Relaxed structures from a DFT study of an O vacancy near the interface of amorphous Al2O3 on amorphous InGaZn4O7

They can include metastable forms and reference structures, such as a clean host or a free molecule. Learned potentials proposed many of the starting structures, and made any amorphous part.

A reaction's end (Al52Ga11HIn11O154Zn44, charge +1), relaxed in r2SCAN:
273
Lattice="11 0 0 0 11 0 0 0 25.5228" pbc="T T T"
O 2.185 0.326 0
Al 3.63 1.354 0.06
Zn 3.568 4.389 0.062
Zn 0.561 1.325 0.235
O 5.521 3.886 0.179
O 8.568 7.752 0.188
Al 10.693 4.569 0.366
Zn 2.249 6.98 0.408
Zn 5.094 8.641 0.401
Ga 6.652 0.5 0.527
Zn 10.521 7.897 0.453
O 7.008 9.73 0.599
In 7.57 5.813 0.68
O 3.213 8.847 0.809
Zn 8.623 2.307 1.436
O 6.017 7.196 1.441
O 2.992 5.595 1.451
O 3.952 1.877 1.717
O 10.422 1.551 1.853
O 6.876 1.368 2.134
O 7.758 3.981 2.076
O 0.875 7.598 2.091
In 7.746 8.448 2.142
O 10.85 4.466 2.157
In 5.7 3.19 2.284
Zn 4.466 6.514 2.388
Zn 1.352 5.692 2.591
O 8.703 6.597 2.577
Zn 2.357 8.898 2.65
Zn 10.713 10.892 2.827
O 9.535 9.357 2.985
O 1.667 10.679 3.049
Ga 3.045 0.948 3.058
Zn 0.331 2.772 3.184
O 4.877 4.871 3.328
Zn 10.482 7.67 3.523
In 8.944 4.812 3.65
O 3.794 7.898 3.626
O 6.949 9.572 3.68
Zn 6.321 0.601 3.845
O 2.158 2.428 3.816
O 4.408 10.97 3.807
O 5.457 2.491 4.409
Zn 5.236 8.975 4.446
O 1.945 5.456 4.454
Ga 8.649 10.004 4.635
O 10.196 3.364 4.725
In 3.429 3.844 4.661
O 10.282 0.159 4.82
Zn 5.737 5.765 4.833
O 0.935 8.372 4.829
O 9.95 6.31 5.052
Zn 2.61 7.286 5.077
Zn 1.036 10.323 5.231
O 7.557 5.01 5.277
O 7.66 0.434 5.366
O 6.36 7.394 5.573
Zn 4.323 0.599 5.666
In 0.373 4.828 5.76
Zn 9.424 1.58 5.918
Ga 8.131 6.851 5.923
O 8.919 8.643 5.856
O 4.645 4.67 6.089
O 2.47 0.291 6.155
In 6.45 3.249 6.183
O 4.996 9.777 6.218
In 10.777 7.958 6.586
O 1.834 3.594 6.673
O 3.278 7.71 6.828
Zn 6.62 10.799 6.904
Zn 1.515 1.67 6.984
O 5.407 1.471 7.067
O 8.191 2.469 7.152
Zn 5.377 8.149 7.232
Zn 2.925 9.627 7.335
O 0.571 6.174 7.441
O 0.836 9.516 7.406
O 10.715 1.503 7.592
O 8.707 6.832 7.745
Zn 4.672 5.139 7.956
O 6.23 4.041 8.216
Zn 2.341 6.819 8.219
O 6.724 9.585 8.394
Zn 9.682 2.865 8.538
Ga 1.96 3.84 8.529
O 5.585 6.761 8.538
Zn 4.221 1.211 8.577
Zn 0.074 10.835 8.577
Zn 6.954 2.349 8.793
O 2.552 2.131 8.921
Zn 7.288 5.606 8.851
Zn 10.218 5.721 8.933
O 3.834 10.324 8.938
O 3.113 5.128 9.118
In 8.31 8.468 9.123
O 0.387 4.02 9.428
O 8.78 4.45 9.364
O 9.508 10.108 9.582
O 2.363 7.699 9.875
O 5.654 1.405 9.962
Zn 5.646 10.227 10.028
O 8.536 2.02 10.072
O 10.391 7.157 10.235
O 1.119 10.94 10.242
O 7.514 7.05 10.42
Zn 5.531 7.299 10.385
Ga 8.505 0.304 10.688
In 2.813 9.616 10.685
In 2.094 1.673 10.963
Ga 1.033 7.254 11.025
Ga 8.399 3.666 11.109
Zn 3.475 5.192 11.111
O 4.723 8.849 11.23
O 7.169 10.248 11.246
Zn 10.722 9.873 11.298
Ga 5.392 2.451 11.447
O 6.585 3.876 11.375
Zn 0.36 4.363 11.383
O 3.681 3.236 11.569
Zn 8.941 6.922 11.751
O 3.409 0.332 11.868
O 9.575 4.93 11.855
O 4.939 6.153 11.93
O 1.659 5.753 12.029
O 1.182 8.792 12.031
O 9.666 0.281 12.113
O 0.625 2.588 12.136
O 9.368 8.633 12.616
Zn 6.415 5.256 12.803
O 8.479 2.67 12.943
Zn 4.742 7.878 12.927
Ga 10.099 1.799 12.991
Zn 7.736 9.617 12.987
O 5.655 1.545 13.116
Al 4.078 0.645 13.454
Zn 3.499 3.754 13.585
O 7.977 6.224 13.618
Zn 10.973 8.643 13.655
Zn 9.558 5.16 13.809
Al 1.917 6.048 13.909
O 3.075 7.456 13.963
Ga 7.049 2.404 14.123
O 6.29 8.346 14.09
O 3.139 1.88 14.207
Zn 1.366 2.588 14.212
O 0.215 6.778 14.191
O 0.007 1.217 14.429
O 6.26 4.073 14.368
O 4.168 10.065 14.38
O 10.779 3.913 14.452
O 7.223 10.633 14.599
O 1.238 9.651 14.798
Al 2.843 8.93 14.935
Al 7.503 7.306 14.961
H 4.114 6.383 15.207
Al 5.769 9.803 15.237
Al 0.318 10.969 15.555
O 7.814 1.882 15.785
O 1.753 5.755 15.79
O 8.93 7.81 15.886
Al 8.119 0.166 15.992
Al 5.999 4.696 16.033
O 4.26 5.786 15.965
Al 0.229 6.717 15.983
O 9.697 10.376 15.978
Al 10.908 3.905 16.18
Al 3.008 4.347 16.226
O 6.647 6.391 16.182
O 1.595 3.186 16.268
O 4.648 3.392 16.33
O 5.358 0.22 16.551
O 3.118 8.325 16.583
O 10.185 5.496 16.679
O 6.261 8.902 16.692
O 0.935 0.505 17.028
O 7.508 4.202 16.968
O 0.331 8.18 17.019
Al 9.692 8.916 16.983
Al 4.898 1.835 17.147
O 9.941 2.959 17.243
Al 8.042 2.566 17.496
Al 3.509 6.545 17.533
Al 1.648 1.942 17.557
Al 8.665 5.359 17.621
O 7.74 10.942 17.735
Al 6.424 7.447 17.775
Al 1.876 8.675 17.844
O 3.327 1.528 17.949
O 3.04 4.815 17.943
Al 6.07 10.239 17.98
O 6.256 2.358 18.221
O 5.041 6.519 18.442
O 7.8 6.596 18.54
O 2.381 7.23 18.665
O 9.511 9.411 18.681
O 2.23 10.048 18.842
O 1.147 2.939 18.924
O 8.861 1.872 19.024
Al 10.249 3.066 19.115
O 5.969 8.8 19.079
Al 8.95 0.116 19.23
O 9.202 4.566 19.165
O 5.118 0.14 19.336
Al 3.36 0.34 19.272
Al 2.535 4.201 19.522
Al 5.796 3.101 19.735
O 3.987 3.125 20.088
O 6.486 4.703 20.076
O 1.139 5.295 20.088
Al 5.211 5.926 20.114
Al 10.007 8.511 20.096
Al 8.187 5.626 20.191
O 0.734 8.417 20.167
O 10.695 0.244 20.273
Al 2.01 6.973 20.378
Al 1.196 10.148 20.449
O 9.319 7.008 20.484
O 3.575 5.583 20.638
Al 5.054 8.642 20.592
O 7.78 10.811 20.567
O 2.47 0.419 20.805
Al 6.131 0.345 20.886
O 10.564 3.009 20.944
O 3.318 8.337 20.998
O 5.932 2.072 21.159
O 5.872 7.156 21.207
Al 0.579 4.352 21.443
Al 10.761 1.415 21.688
O 9.536 9.191 21.674
O 5.313 9.985 21.674
Al 4.277 2.637 21.849
O 2.211 3.757 22.041
O 8.387 5.548 22.054
O 1.842 6.64 22.166
Al 9.036 7.296 22.221
Al 8.42 10.487 22.248
O 0.965 10.073 22.379
O 9.248 1.131 22.54
Al 3.296 5.333 22.53
Al 2.37 0.322 22.603
O 3.985 1.15 22.772
O 4.733 4.091 22.812
Al 2.988 8.073 22.779
O 1.086 1.617 22.946
O 6.85 0.324 23.002
O 10.799 4.795 22.983
O 7.64 7.942 23.027
Al 5.985 7.219 23.112
O 4.223 6.825 23.172
O 10.451 7.489 23.296
O 7.56 3.376 23.412
Al 8.966 4.573 23.367
Al 10.628 9.311 23.401
Al 5.082 10.567 23.405
O 3.27 9.85 23.508
Al 7.912 1.659 23.571
Al 0.833 6.35 23.688
Al 1.657 3.257 23.788
O 8.974 9.951 23.919
Al 6.047 4.214 24.016
O 2.286 5.081 24.098
O 5.76 8.868 24.114
O 6.547 5.877 24.226
O 1.954 7.863 24.253
Al 7.71 8.892 24.579
O 3.047 2.736 24.755
Al 2.131 9.573 25.038
O 5.058 0.417 25.098
O 0.415 3.152 25.13
O 9.083 4.723 25.148
O 0.308 9.537 25.109
O 8.027 1.472 25.296
O 0.351 6.137 25.447

A reaction's end (Al52Ga11HIn11O154Zn44, charge +1), relaxed in r2SCAN:
273
Lattice="11 0 0 0 11 0 0 0 25.5228" pbc="T T T"
O 2.184 0.327 -0.002
Al 3.628 1.358 0.051
Zn 3.558 4.387 0.057
Zn 0.56 1.333 0.219
O 5.512 3.888 0.183
O 8.57 7.758 0.188
Al 10.69 4.575 0.357
Zn 2.252 6.974 0.395
Zn 10.524 7.902 0.448
Zn 5.095 8.642 0.394
Ga 6.651 0.504 0.522
O 7.011 9.734 0.593
In 7.57 5.819 0.681
O 3.214 8.848 0.805
Zn 8.621 2.312 1.429
O 2.991 5.596 1.45
O 6.015 7.2 1.443
O 3.948 1.881 1.71
O 10.424 1.556 1.844
O 6.875 1.369 2.131
O 7.758 3.985 2.075
O 10.852 4.468 2.15
O 0.875 7.6 2.095
In 7.748 8.453 2.137
In 5.7 3.194 2.283
Zn 4.465 6.515 2.388
Zn 1.353 5.694 2.59
O 8.702 6.601 2.582
Zn 2.363 8.894 2.641
Zn 10.702 10.896 2.808
Ga 3.046 0.951 3.05
O 9.537 9.356 2.985
O 1.665 10.678 3.049
Zn 0.333 2.776 3.179
O 4.872 4.874 3.333
Zn 10.483 7.668 3.525
In 8.944 4.813 3.649
O 3.792 7.898 3.632
O 6.95 9.573 3.678
Zn 6.317 0.608 3.848
O 2.158 2.425 3.818
O 4.403 10.974 3.81
O 5.471 2.498 4.399
Zn 5.247 8.961 4.446
O 1.945 5.455 4.457
Ga 8.65 10.003 4.635
O 10.198 3.364 4.721
In 3.429 3.841 4.667
O 10.283 0.158 4.812
Zn 5.738 5.758 4.839
O 0.936 8.374 4.842
O 9.953 6.311 5.057
Zn 2.612 7.283 5.087
Zn 1.05 10.327 5.171
O 7.561 5.009 5.28
O 7.662 0.431 5.368
O 6.358 7.387 5.582
Zn 4.302 0.563 5.675
In 0.375 4.823 5.763
Zn 9.426 1.573 5.918
Ga 8.133 6.849 5.923
O 8.918 8.644 5.861
O 4.647 4.662 6.099
O 2.449 0.256 6.164
In 6.449 3.242 6.182
O 5.003 9.759 6.215
In 10.779 7.955 6.593
O 1.83 3.581 6.673
O 3.269 7.692 6.849
Zn 6.615 10.791 6.898
O 5.396 1.46 7.05
Zn 1.516 1.654 6.994
O 8.196 2.467 7.152
Zn 5.352 8.136 7.239
O 0.573 6.163 7.448
Zn 2.884 9.604 7.359
O 0.833 9.467 7.481
O 10.711 1.486 7.594
O 8.713 6.833 7.749
Zn 4.676 5.127 7.974
O 6.239 4.032 8.221
Zn 2.338 6.8 8.25
O 6.712 9.601 8.41
Zn 9.698 2.859 8.541
Ga 1.975 3.822 8.531
Zn 4.23 1.179 8.571
O 5.594 6.755 8.551
Zn 0.07 10.829 8.593
Zn 6.976 2.336 8.782
Zn 7.297 5.601 8.847
O 2.558 2.103 8.896
Zn 10.245 5.712 8.947
O 3.837 10.294 8.939
O 3.122 5.103 9.139
In 8.285 8.465 9.1
O 0.407 4 9.444
O 8.796 4.45 9.359
O 9.491 10.092 9.599
O 5.672 1.399 9.942
O 2.408 7.64 9.929
O 8.554 2.02 10.08
Zn 5.642 10.209 10.055
O 1.135 10.937 10.246
O 10.451 7.108 10.28
O 7.521 7.052 10.429
Zn 5.512 7.272 10.407
Ga 8.51 0.306 10.71
In 2.818 9.582 10.687
In 2.13 1.669 10.957
Ga 8.417 3.668 11.102
Ga 1.082 7.212 11.092
Zn 3.483 5.113 11.174
O 4.738 8.826 11.26
Zn 10.726 9.856 11.277
O 7.138 10.32 11.298
Ga 5.384 2.469 11.398
O 6.604 3.875 11.386
Zn 0.382 4.353 11.397
O 3.681 3.192 11.548
Zn 8.974 6.93 11.731
O 3.454 0.299 11.821
O 9.59 4.923 11.855
O 4.93 6.126 11.962
O 1.17 8.793 12.029
O 9.699 0.281 12.11
O 0.661 2.579 12.142
O 1.692 5.709 12.121
O 9.355 8.633 12.624
Zn 6.467 5.298 12.776
O 8.499 2.671 12.95
Ga 10.128 1.796 12.987
Zn 4.725 7.84 12.982
Zn 7.712 9.595 12.992
O 5.598 1.634 13.154
Al 4.072 0.569 13.419
O 7.994 6.199 13.643
Zn 10.966 8.696 13.666
Zn 9.645 5.234 13.798
O 2.988 7.544 13.879
Al 1.905 6.14 13.975
Ga 7.093 2.408 14.123
Zn 4.226 3.338 14.051
H 2.955 4.527 14.063
O 6.327 8.348 14.089
O 3.101 1.756 14.203
Zn 1.42 2.624 14.161
O 0.191 6.819 14.199
O 6.139 4.061 14.341
O 10.882 3.979 14.415
O 4.197 10.035 14.362
O 0.001 1.286 14.464
O 7.209 10.665 14.592
O 1.238 9.702 14.799
Al 2.837 8.945 14.933
Al 7.55 7.325 14.964
Al 5.781 9.791 15.246
Al 0.323 0.017 15.566
O 7.806 1.899 15.778
O 1.732 5.799 15.813
O 9.01 7.824 15.857
Al 8.118 0.182 15.988
Al 5.904 4.813 16.044
O 4.295 5.682 16.031
Al 0.174 6.75 15.996
O 9.698 10.403 15.971
O 4.549 3.25 16.166
Al 10.916 3.916 16.152
O 6.725 6.429 16.208
O 1.617 3.22 16.251
Al 3.013 4.408 16.305
O 5.339 0.191 16.554
O 10.139 5.493 16.639
O 3.145 8.367 16.57
O 6.332 8.922 16.698
O 7.434 4.213 16.939
O 0.347 8.201 17.034
Al 9.718 8.949 16.981
O 0.911 0.544 17.051
Al 4.863 1.797 17.135
O 9.922 2.974 17.205
Al 8.013 2.593 17.486
Al 3.579 6.54 17.473
Al 1.647 1.978 17.555
Al 8.605 5.376 17.576
O 7.739 10.986 17.731
Al 6.445 7.478 17.794
Al 1.913 8.664 17.84
O 3.311 1.534 17.964
O 3.065 4.787 18.015
Al 6.085 10.255 17.985
O 6.202 2.386 18.189
O 5.066 6.561 18.465
O 7.811 6.618 18.554
O 2.429 7.215 18.637
O 9.501 9.426 18.676
O 2.236 10.05 18.836
O 1.121 2.956 18.922
O 8.844 1.899 19.01
Al 10.234 3.089 19.09
O 9.172 4.571 19.118
O 5.992 8.829 19.087
Al 8.955 0.141 19.225
O 5.121 0.159 19.333
Al 3.357 0.341 19.275
Al 2.527 4.199 19.573
Al 5.776 3.105 19.726
O 3.977 3.108 20.122
O 6.476 4.703 20.065
O 1.125 5.318 20.084
Al 5.207 5.931 20.115
O 0.74 8.421 20.14
Al 10.01 8.507 20.079
Al 8.189 5.632 20.173
O 10.691 0.263 20.266
Al 2.02 6.978 20.352
Al 1.191 10.154 20.434
O 9.348 6.994 20.483
Al 5.058 8.644 20.586
O 7.787 10.827 20.559
O 3.577 5.58 20.652
O 2.466 0.42 20.802
Al 6.136 0.348 20.883
O 10.536 3.038 20.933
O 3.324 8.339 20.988
O 5.954 2.078 21.152
O 5.873 7.161 21.208
Al 0.544 4.388 21.436
Al 10.755 1.442 21.672
O 9.532 9.191 21.657
O 5.316 9.988 21.669
Al 4.315 2.624 21.859
O 2.17 3.788 22.028
O 8.37 5.554 22.042
O 1.837 6.656 22.156
Al 9.037 7.301 22.211
Al 8.428 10.496 22.237
O 0.965 10.068 22.37
O 9.25 1.142 22.535
Al 3.286 5.338 22.526
Al 2.366 0.322 22.594
O 3.989 1.144 22.769
O 4.723 4.087 22.822
Al 2.983 8.075 22.768
O 1.084 1.622 22.931
O 6.852 0.327 22.996
O 10.776 4.821 22.982
O 7.642 7.941 23.027
Al 5.984 7.221 23.108
O 4.219 6.829 23.172
O 10.445 7.5 23.295
O 7.551 3.381 23.414
Al 8.947 4.589 23.364
Al 10.63 9.316 23.394
Al 5.083 10.566 23.4
O 3.268 9.852 23.503
Al 7.912 1.665 23.565
Al 0.827 6.361 23.68
Al 1.65 3.263 23.771
O 8.977 9.956 23.908
Al 6.04 4.219 24.022
O 2.279 5.087 24.095
O 5.761 8.872 24.109
O 6.544 5.88 24.229
O 1.952 7.867 24.25
Al 7.714 8.896 24.572
O 3.036 2.736 24.745
Al 2.131 9.574 25.033
O 5.057 0.42 25.094
O 0.406 3.157 25.114
O 9.076 4.73 25.147
O 0.307 9.543 25.106
O 8.026 1.476 25.291
O 0.349 6.144 25.444

A reaction's end (Al52Ga11HIn11O154Zn44, charge +1), relaxed in r2SCAN:
273
Lattice="11 0 0 0 11 0 0 0 25.5228" pbc="T T T"
Al 3.625 1.335 0.03
Zn 3.54 4.362 0.053
Zn 0.555 1.312 0.212
O 5.502 3.877 0.189
O 8.557 7.731 0.18
Al 10.681 4.548 0.354
Zn 2.232 6.978 0.422
Zn 5.087 8.634 0.401
Ga 6.646 0.481 0.53
Zn 10.506 7.872 0.451
O 7.003 9.71 0.592
In 7.563 5.803 0.689
O 3.205 8.838 0.801
Zn 8.615 2.297 1.429
O 2.982 5.575 1.436
O 6.011 7.186 1.437
O 3.933 1.865 1.691
O 10.418 1.538 1.832
O 6.869 1.356 2.132
O 7.746 3.966 2.074
O 10.839 4.444 2.146
O 0.878 7.581 2.084
In 7.741 8.44 2.137
In 5.688 3.173 2.278
Zn 4.455 6.499 2.368
Zn 1.341 5.669 2.572
O 8.692 6.585 2.566
Zn 2.354 8.896 2.639
Zn 10.713 10.877 2.8
Ga 3.046 0.943 3.047
O 9.535 9.346 2.968
O 1.667 10.678 3.022
Zn 0.323 2.749 3.171
O 4.864 4.859 3.311
Zn 10.479 7.662 3.505
In 8.937 4.799 3.635
O 3.805 7.902 3.595
O 6.955 9.58 3.67
Zn 6.32 0.599 3.849
O 2.151 2.42 3.8
O 4.404 10.967 3.803
O 5.449 2.487 4.401
O 1.946 5.459 4.431
Zn 5.24 8.974 4.436
In 3.42 3.834 4.65
Ga 8.653 10.01 4.619
O 10.192 3.354 4.712
O 10.286 0.161 4.793
Zn 5.734 5.761 4.801
O 0.936 8.384 4.801
O 9.943 6.308 5.024
Zn 2.609 7.294 5.032
Zn 1.039 10.336 5.218
O 7.55 5.002 5.257
O 7.677 0.447 5.359
O 6.354 7.388 5.544
Zn 4.335 0.59 5.671
In 0.37 4.828 5.722
O 8.915 8.642 5.837
Zn 9.424 1.583 5.907
Ga 8.122 6.848 5.897
O 2.481 0.291 6.149
O 4.643 4.673 6.063
In 6.449 3.252 6.174
O 5.059 9.796 6.203
In 10.779 7.98 6.549
O 1.848 3.589 6.616
O 3.298 7.761 6.76
Zn 6.655 10.814 6.916
Zn 1.504 1.667 6.957
O 5.422 1.484 7.06
O 8.193 2.485 7.152
Zn 5.398 8.174 7.215
O 0.57 6.189 7.384
O 0.81 9.554 7.373
Zn 2.898 9.638 7.366
O 10.711 1.507 7.568
O 8.666 6.817 7.716
Zn 4.678 5.168 7.911
Zn 2.365 6.822 8.11
O 6.222 4.065 8.204
O 6.772 9.592 8.406
Zn 9.666 2.872 8.527
Ga 1.959 3.858 8.465
O 5.553 6.788 8.527
Zn 4.232 1.257 8.569
Zn 0.064 10.854 8.585
Zn 6.964 2.388 8.801
Zn 10.146 5.731 8.813
O 2.555 2.17 8.91
Zn 7.261 5.629 8.869
O 3.848 10.376 8.924
O 3.091 5.17 9.053
In 8.38 8.473 9.138
O 0.338 4.027 9.279
O 8.755 4.471 9.391
O 9.513 10.162 9.608
O 2.295 7.877 9.663
O 5.654 1.452 9.963
Zn 5.679 10.261 10.012
O 8.535 2.059 10.091
O 10.269 7.234 10.062
O 1.113 10.995 10.253
O 7.491 7.081 10.414
Zn 5.535 7.356 10.365
Ga 8.498 0.342 10.707
Ga 0.933 7.41 10.739
In 2.823 9.691 10.68
In 2.083 1.736 10.954
Zn 3.567 5.245 10.998
Ga 8.38 3.71 11.147
Zn 0.221 4.333 11.202
O 4.71 8.896 11.197
O 7.163 10.291 11.276
Ga 5.402 2.511 11.441
O 6.568 3.95 11.365
Zn 10.729 9.961 11.366
O 3.682 3.314 11.52
O 1.573 5.783 11.585
Zn 8.871 6.96 11.786
O 3.385 0.417 11.885
O 9.563 5 11.879
O 4.947 6.209 11.924
O 1.188 8.769 11.94
O 0.596 2.659 12.102
O 9.643 0.337 12.15
H 1.534 5.93 12.551
O 9.416 8.667 12.573
Zn 6.437 5.309 12.833
O 8.462 2.709 12.944
Zn 4.821 7.975 12.908
Ga 10.089 1.865 13.013
Zn 7.793 9.668 13.014
O 5.662 1.62 13.102
Al 4.082 0.788 13.452
Zn 3.474 3.918 13.476
O 7.986 6.273 13.648
Zn 0.064 8.53 13.611
Zn 9.746 5.368 13.836
O 3.242 7.635 14.024
O 3.144 2.092 14.148
O 6.339 8.421 14.074
Ga 7.059 2.426 14.155
Zn 1.339 2.674 14.221
O 0.125 6.755 14.288
O 0.022 1.264 14.423
O 6.246 4.084 14.359
O 4.214 10.236 14.355
O 10.801 3.924 14.513
O 7.227 10.704 14.605
Al 3.015 6.059 14.743
O 1.24 9.724 14.661
Al 2.879 9.132 14.923
Al 7.472 7.337 15.004
Al 5.78 9.838 15.238
Al 0.306 10.967 15.505
O 7.837 1.907 15.831
Al 8.118 0.186 16.02
Al 6.013 4.672 16.027
O 4.191 5.451 16.003
Al 0.29 6.807 16.032
O 8.867 7.785 16.008
O 9.688 10.388 15.962
O 6.526 6.39 16.138
Al 10.952 3.941 16.231
O 1.939 6.159 16.172
O 1.668 3.22 16.342
O 4.88 3.136 16.391
O 5.408 0.153 16.597
Al 3.318 3.901 16.557
O 3.173 8.705 16.567
O 6.304 8.864 16.663
O 10.293 5.535 16.762
O 7.565 4.247 16.946
O 0.969 0.487 16.97
O 0.346 8.3 17.019
Al 9.683 8.948 17.002
O 10.003 2.975 17.28
Al 5.034 1.677 17.351
Al 8.101 2.623 17.519
Al 1.612 1.9 17.616
Al 8.713 5.409 17.629
Al 3.347 6.275 17.555
Al 6.335 7.384 17.73
Al 1.946 8.742 17.799
O 7.755 10.892 17.759
O 3.336 1.539 17.977
Al 6.101 10.146 17.972
O 3.099 4.579 18.147
O 6.374 2.35 18.34
O 4.96 6.438 18.402
O 7.733 6.573 18.538
O 2.391 7.253 18.635
O 9.535 9.418 18.709
O 2.198 10.073 18.898
O 8.911 1.848 19.018
O 1.137 2.837 19.03
O 5.886 8.746 19.059
Al 8.968 0.102 19.242
Al 10.259 3.064 19.155
O 9.181 4.559 19.172
O 5.139 0.172 19.296
Al 3.355 0.339 19.316
Al 5.855 3.08 19.828
Al 2.538 4.085 19.765
O 6.475 4.698 20.119
O 1.107 5.297 20.068
Al 5.183 5.905 20.086
Al 10.015 8.5 20.107
O 4.041 3.012 20.204
Al 8.152 5.628 20.186
O 0.732 8.402 20.221
O 10.709 0.245 20.315
Al 1.973 6.978 20.351
O 9.299 7.001 20.472
Al 1.198 10.138 20.489
Al 5.021 8.605 20.593
O 7.798 10.778 20.574
O 3.576 5.521 20.664
Al 6.153 0.303 20.859
O 2.499 0.394 20.862
O 10.5 3.039 20.989
O 3.303 8.302 20.999
O 6.029 2.023 21.232
O 5.849 7.129 21.195
Al 0.491 4.419 21.444
O 5.303 9.971 21.646
Al 10.749 1.433 21.701
O 9.543 9.172 21.687
Al 4.397 2.55 21.927
O 2.133 3.788 21.96
O 8.371 5.545 22.051
O 1.825 6.619 22.155
Al 9.03 7.289 22.217
Al 8.43 10.465 22.265
O 0.97 10.055 22.424
Al 3.279 5.309 22.522
Al 2.37 0.299 22.646
O 9.24 1.117 22.554
O 4.011 1.098 22.829
O 4.718 4.049 22.845
Al 2.976 8.037 22.776
O 1.091 1.617 22.937
O 6.858 0.264 23.034
O 10.758 4.816 23.005
O 7.627 7.938 23.01
Al 5.978 7.194 23.103
O 4.214 6.79 23.172
O 10.438 7.473 23.305
O 7.539 3.36 23.42
Al 8.929 4.574 23.376
Al 10.627 9.289 23.418
Al 5.09 10.521 23.407
O 3.28 9.802 23.506
Al 7.894 1.639 23.571
Al 0.821 6.336 23.69
Al 1.64 3.245 23.755
O 8.982 9.927 23.934
Al 6.038 4.204 24.039
O 2.264 5.043 24.071
O 5.751 8.835 24.11
O 6.551 5.862 24.223
O 1.946 7.83 24.253
Al 7.703 8.874 24.573
O 3.034 2.718 24.726
Al 2.126 9.545 25.024
O 5.052 0.376 25.113
O 0.403 3.137 25.108
O 0.307 9.505 25.129
O 9.063 4.703 25.157
O 8.013 1.461 25.296
O 2.175 0.312 25.453
O 0.346 6.115 25.451
